Relaxed surfaces of Ti3SnO8 (P2)

Miller indices refer to the conventional cell with roughly a = 4.6 Å, b = 5.7 Å, c = 5.0 Å, beta = 90.5°. A slab's termination, or an adsorbate's site, needn't be the most stable one. Unless it was free, the lattice is the bulk crystal's, which may come from another functional.

A (10-1) slab (64 O, 8 Sn and 24 Ti atoms), relaxed in r2SCAN+rVV10:
96
Lattice="6.7282 0 0 0 11.1446 0 0 0 28.2358" pbc="T T F"
O 5.385 3.647 7.389
O 5.151 6.74 7.402
O 5.175 0.998 7.472
O 5.333 9.375 7.51
Sn 5.248 5.172 8.545
Ti 4.897 2.381 8.553
O 3.069 2.612 8.611
Ti 4.83 8.008 8.582
O 3.012 8.191 8.588
Ti 5.261 10.753 8.584
O 3.176 5.195 8.981
O 3.24 10.752 8.984
Ti 1.767 3.696 9.226
O 0.457 5.247 9.191
Ti 1.729 9.294 9.228
O 0.398 10.805 9.187
O 0.304 2.538 9.276
O 0.304 8.115 9.295
O 5.008 1.072 10.163
O 4.991 6.647 10.164
O 4.979 9.553 10.447
O 4.976 3.98 10.452
Sn 0.265 1.043 10.696
Sn 0.261 6.627 10.704
Ti 3.464 0.019 10.766
Ti 3.43 5.575 10.804
O 2.213 4.01 11.014
O 2.207 9.588 11.008
O 2.221 1.295 11.094
O 2.22 6.868 11.115
O 0.148 2.574 12.107
O 0.147 8.15 12.115
Ti 5.406 3.791 12.225
O 0.007 5.311 12.249
Ti 5.393 9.371 12.215
O 0.011 10.88 12.253
Ti 2.038 2.887 12.58
O 4.109 5.276 12.571
Ti 2.038 8.48 12.572
O 4.11 10.844 12.57
O 3.971 2.563 12.725
O 3.966 8.133 12.729
O 1.904 1.247 13.738
O 1.897 6.824 13.742
O 1.862 4.04 13.942
O 1.866 9.612 13.956
Ti 0.524 0.005 14.117
Sn 3.897 0.981 14.114
Ti 0.53 5.578 14.119
Sn 3.886 6.553 14.122
O 5.916 4.04 14.28
O 5.92 9.613 14.294
O 5.885 1.252 14.494
O 5.878 6.819 14.498
O 3.816 2.561 15.506
O 3.811 8.135 15.51
Ti 5.744 2.907 15.663
O 3.672 5.271 15.666
Ti 5.745 8.459 15.655
O 3.673 10.849 15.664
Ti 2.39 3.799 16.021
O 1.043 5.308 15.983
Ti 2.377 9.364 16.011
O 1.047 10.883 15.986
O 0.907 2.578 16.121
O 0.906 8.146 16.129
O 5.562 1.295 17.121
O 5.562 6.867 17.142
O 5.575 4.016 17.228
O 5.569 9.583 17.222
Ti 4.353 0.002 17.432
Sn 0.793 1.054 17.532
Ti 4.318 5.591 17.47
Sn 0.789 6.615 17.54
O 2.803 3.981 17.789
O 2.806 9.552 17.783
O 2.791 1.075 18.072
O 2.775 6.645 18.073
O 0.75 2.543 18.941
Ti 6.053 3.722 19.008
O 0.656 5.233 19.048
O 0.75 8.11 18.96
Ti 6.015 9.268 19.009
O 0.597 10.819 19.045
O 4.542 5.18 19.251
O 4.606 10.767 19.254
O 4.771 2.618 19.648
O 4.714 8.185 19.625
Ti 2.952 2.435 19.653
Ti 2.521 5.18 19.652
Ti 2.886 7.953 19.682
Sn 2.534 10.744 19.69
O 2.449 3.803 20.725
O 2.631 1.168 20.834
O 2.608 6.57 20.764
O 2.397 9.219 20.847

A (10-1) slab (96 O, 12 Sn and 36 Ti atoms), relaxed in r2SCAN+rVV10 with the first 44 atoms held:
144
Lattice="6.7282 0 0 0 11.1446 0 0 0 35.0036" pbc="T T F"
O 5.898 3.932 14.312
O 5.898 9.504 14.312
O 5.872 1.167 14.489
O 5.872 6.739 14.489
O 3.806 2.473 15.49
O 3.806 8.045 15.49
O 3.665 5.172 15.668
O 3.665 10.745 15.668
Ti 5.705 2.854 15.81
Ti 2.341 3.659 15.81
Ti 5.705 8.427 15.81
Ti 2.341 9.232 15.81
O 1.016 5.172 15.952
O 1.016 10.745 15.952
O 0.876 2.473 16.13
O 0.876 8.045 16.13
O 5.538 1.167 17.13
O 5.538 6.739 17.13
O 5.512 3.932 17.308
O 5.512 9.504 17.308
Sn 0.791 0.872 17.502
Ti 4.155 5.566 17.502
Sn 0.791 6.444 17.502
Ti 4.155 11.139 17.502
O 2.797 3.932 17.696
O 2.797 9.504 17.696
O 2.772 1.167 17.873
O 2.772 6.739 17.873
O 0.706 2.473 18.874
O 0.706 8.045 18.874
O 0.565 5.172 19.052
O 0.565 10.745 19.052
Ti 2.604 2.854 19.194
Ti 5.969 3.659 19.194
Ti 2.604 8.427 19.194
Ti 5.969 9.232 19.194
O 4.644 5.172 19.336
O 4.644 10.745 19.336
O 4.503 2.473 19.514
O 4.503 8.045 19.514
O 2.437 1.167 20.514
O 2.437 6.739 20.514
O 2.412 3.932 20.692
O 2.412 9.504 20.692
O 5.361 3.501 7.388
O 5.124 6.583 7.403
O 5.151 0.842 7.466
O 5.311 9.225 7.51
Ti 4.875 2.225 8.542
O 3.046 2.465 8.611
Sn 5.226 5.018 8.555
Ti 4.806 7.853 8.578
O 2.988 8.045 8.584
Ti 5.241 10.599 8.587
O 3.156 5.047 8.986
O 3.221 10.606 8.984
Ti 1.752 3.555 9.222
O 0.438 5.106 9.189
Ti 1.711 9.154 9.221
O 0.379 10.664 9.182
O 0.278 2.4 9.27
O 0.281 7.976 9.291
O 4.984 0.936 10.159
O 4.968 6.51 10.164
O 4.958 3.858 10.481
O 4.962 9.428 10.465
Sn 0.242 0.906 10.686
Sn 0.24 6.487 10.695
Ti 3.418 5.42 10.815
Ti 3.452 11.013 10.77
O 2.196 3.863 11.012
O 2.189 9.442 11.001
O 2.2 1.152 11.095
O 2.201 6.722 11.116
O 0.133 2.436 12.105
O 0.133 8.011 12.109
O 6.718 5.18 12.248
Ti 5.382 9.243 12.242
O 6.719 10.75 12.246
Ti 5.396 3.662 12.263
Ti 2.019 8.31 12.546
Ti 2.019 2.713 12.559
O 4.092 5.149 12.583
O 4.092 10.717 12.575
O 3.953 2.431 12.721
O 3.949 8.003 12.719
O 1.895 1.123 13.747
O 1.893 6.701 13.75
O 1.867 3.909 13.928
O 1.869 9.486 13.931
Sn 3.896 0.862 14.12
Ti 0.445 5.496 14.118
Sn 3.892 6.444 14.125
Ti 0.435 11.056 14.117
Sn 4.417 0.871 20.879
Ti 1.146 5.484 20.887
Sn 4.414 6.434 20.884
Ti 1.137 11.069 20.886
O 6.441 3.913 21.073
O 6.443 9.481 21.075
O 6.416 1.129 21.253
O 6.415 6.695 21.257
O 4.36 2.431 22.285
O 4.356 8.003 22.282
O 4.217 5.144 22.428
Ti 6.29 8.285 22.445
O 4.217 10.721 22.421
Ti 6.291 2.737 22.457
Ti 2.913 9.235 22.741
Ti 2.928 3.671 22.761
O 1.59 5.178 22.758
O 1.592 10.752 22.756
O 1.448 2.439 22.895
O 1.448 8.008 22.899
O 6.109 1.15 23.888
O 6.11 6.724 23.908
O 6.12 3.87 24.003
O 6.114 9.436 23.992
Ti 4.858 5.44 24.234
Ti 4.892 10.992 24.189
Sn 1.341 0.915 24.309
Sn 1.339 6.478 24.318
O 3.348 3.856 24.539
O 3.351 9.431 24.522
O 3.342 0.938 24.84
O 3.326 6.509 24.845
O 1.3 2.404 25.713
O 1.303 7.973 25.733
Ti 6.598 3.582 25.783
O 1.202 5.092 25.821
Ti 6.558 9.128 25.782
O 1.143 10.679 25.815
O 5.088 5.034 26.019
O 5.154 10.619 26.018
Ti 3.503 2.28 26.426
O 5.321 2.473 26.42
Ti 3.069 5.027 26.416
O 5.264 8.037 26.393
Sn 3.083 10.59 26.448
Ti 3.434 7.797 26.462
O 2.998 3.653 27.493
O 3.158 6.415 27.537
O 3.185 1.011 27.601
O 2.948 9.073 27.616
